Relaxed surfaces of Tb3Pr3Al2Br6 (Fmmm)

Miller indices refer to the conventional cell with roughly a = 11.9 Å, b = 11.9 Å, c = 11.8 Å. A slab's termination, or an adsorbate's site, needn't be the most stable one. Unless it was free, the lattice is the bulk crystal's, which may come from another functional.

A (010) slab (4 Al, 12 Br, 6 Pr and 6 Tb atoms), relaxed in RPBE with the first 14 atoms held:
28
Lattice="8.5626 0 0 -0.0219 8.5626 0 0 0 24.709" pbc="T T F"
Br 2.097 2.103 6.305
Br 6.443 6.46 6.305
Al 6.442 2.115 6.376
Al 2.099 6.447 6.376
Tb 0 0 6.649
Pr 4.27 4.281 6.62
Tb 4.281 0 6.668
Tb -0.011 4.281 6.668
Br 0 0 9.508
Br 4.281 0 9.562
Pr 6.416 2.141 9.562
Br -0.011 4.281 9.562
Br 4.27 4.281 9.616
Pr 2.124 6.422 9.562
Br 2.174 2.179 12.54
Br 6.367 6.384 12.54
Al 6.392 2.165 12.561
Al 2.149 6.398 12.561
Pr 0 0 12.655
Tb 4.281 0 12.659
Tb -0.011 4.281 12.659
Tb 4.27 4.281 12.671
Pr 6.416 2.141 15.426
Pr 2.125 6.421 15.426
Br 4.281 0 15.67
Br -0.011 4.281 15.67
Br 4.27 4.281 15.679
Br 0 0 15.776

A (010) slab with H added as an adsorbate (4 Al, 12 Br, 1 H, 6 Pr and 6 Tb atoms), relaxed in RPBE with the first 14 atoms held:
29
Lattice="8.5626 0 0 -0.0219 8.5626 0 0 0 24.709" pbc="T T F"
Br 0 0 6.465
Br 4.281 0 6.568
Br -0.011 4.281 6.568
Br 4.27 4.281 6.561
Pr 6.414 2.143 6.769
Pr 2.126 6.42 6.769
Pr 0 0 9.616
Tb 4.281 0 9.616
Br 2.172 2.178 9.616
Al 6.393 2.164 9.616
Tb -0.011 4.281 9.616
Tb 4.27 4.281 9.616
Al 2.148 6.398 9.616
Br 6.368 6.385 9.616
Br 4.313 4.311 12.616
Br 8.518 4.295 12.636
Br 4.258 8.543 12.606
Pr 6.409 2.12 12.695
Pr 2.125 6.397 12.692
Br 8.518 8.525 12.663
Tb 4.344 0.005 15.499
Tb 8.484 0.008 15.517
Br 2.1 2.028 15.534
Tb 0.075 4.287 15.534
Pr 4.188 4.284 15.615
Br 6.427 6.438 15.837
Al 6.436 2.169 15.875
Al 2.089 6.539 15.86
H 1.993 4.917 16.679

A (010) slab with H added as an adsorbate (4 Al, 12 Br, 1 H, 6 Pr and 6 Tb atoms), relaxed in RPBE with the first 14 atoms held:
29
Lattice="8.5626 0 0 -0.0219 8.5626 0 0 0 24.709" pbc="T T F"
Br 0 0 6.465
Br 4.281 0 6.568
Br -0.011 4.281 6.568
Br 4.27 4.281 6.561
Pr 6.414 2.143 6.769
Pr 2.126 6.42 6.769
Pr 0 0 9.616
Tb 4.281 0 9.616
Br 2.172 2.178 9.616
Al 6.393 2.164 9.616
Tb -0.011 4.281 9.616
Tb 4.27 4.281 9.616
Al 2.148 6.398 9.616
Br 6.368 6.385 9.616
Br 0.001 4.271 12.609
Br 4.25 4.302 12.598
Br 4.27 8.55 12.609
Br 8.55 0.013 12.677
Pr 6.388 2.169 12.686
Pr 2.112 6.434 12.735
Tb -0.01 4.187 15.488
Tb -0.005 8.546 15.532
Tb 4.354 8.562 15.488
Pr 4.277 4.275 15.6
Al 6.451 2.106 15.843
Br 2.132 2.075 15.907
Br 6.471 6.425 15.907
Al 2.096 6.451 15.924
H 1.112 7.432 17.028

A (010) slab with H added as an adsorbate (4 Al, 12 Br, 1 H, 6 Pr and 6 Tb atoms), relaxed in RPBE with the first 14 atoms held:
29
Lattice="8.5626 0 0 -0.0219 8.5626 0 0 0 24.709" pbc="T T F"
Br 0 0 6.465
Br 4.281 0 6.568
Br -0.011 4.281 6.568
Br 4.27 4.281 6.561
Pr 6.414 2.143 6.769
Pr 2.126 6.42 6.769
Pr 0 0 9.616
Tb 4.281 0 9.616
Br 2.172 2.178 9.616
Al 6.393 2.164 9.616
Tb -0.011 4.281 9.616
Tb 4.27 4.281 9.616
Al 2.148 6.398 9.616
Br 6.368 6.385 9.616
Br 4.281 0 12.619
Br -0.011 4.281 12.619
Br 4.27 4.281 12.606
Br 0 0 12.685
Pr 6.404 2.132 12.678
Pr 2.137 6.431 12.678
Tb -0.011 4.281 15.535
Tb 0 0 15.56
Pr 4.27 4.281 15.618
Al 6.474 2.149 15.784
Al 2.066 6.414 15.784
Tb 4.281 0 15.888
Br 2.062 2.131 15.998
Br 6.479 6.432 15.998
H 4.281 0 17.889

A (010) slab (4 Al, 12 Br, 6 Pr and 6 Tb atoms), relaxed in RPBE with the first 14 atoms held:
28
Lattice="8.5626 0 0 -0.0219 8.5626 0 0 0 24.709" pbc="T T F"
Br 0 0 6.465
Br 4.281 0 6.568
Br -0.011 4.281 6.568
Br 4.27 4.281 6.561
Pr 6.414 2.143 6.769
Pr 2.126 6.42 6.769
Pr 0 0 9.616
Tb 4.281 0 9.616
Br 2.172 2.178 9.616
Al 6.393 2.164 9.616
Tb -0.011 4.281 9.616
Tb 4.27 4.281 9.616
Al 2.148 6.398 9.616
Br 6.368 6.385 9.616
Br 4.278 0.001 12.625
Br 4.273 4.285 12.6
Br 8.551 4.28 12.625
Pr 6.413 2.143 12.686
Pr 2.125 6.419 12.685
Br 8.536 8.559 12.682
Tb -0.001 0 15.547
Tb 4.279 0.002 15.528
Tb -0.01 4.281 15.529
Pr 4.27 4.283 15.599
Br 2.096 2.103 15.867
Al 6.442 2.116 15.852
Al 2.098 6.45 15.852
Br 6.444 6.459 15.883
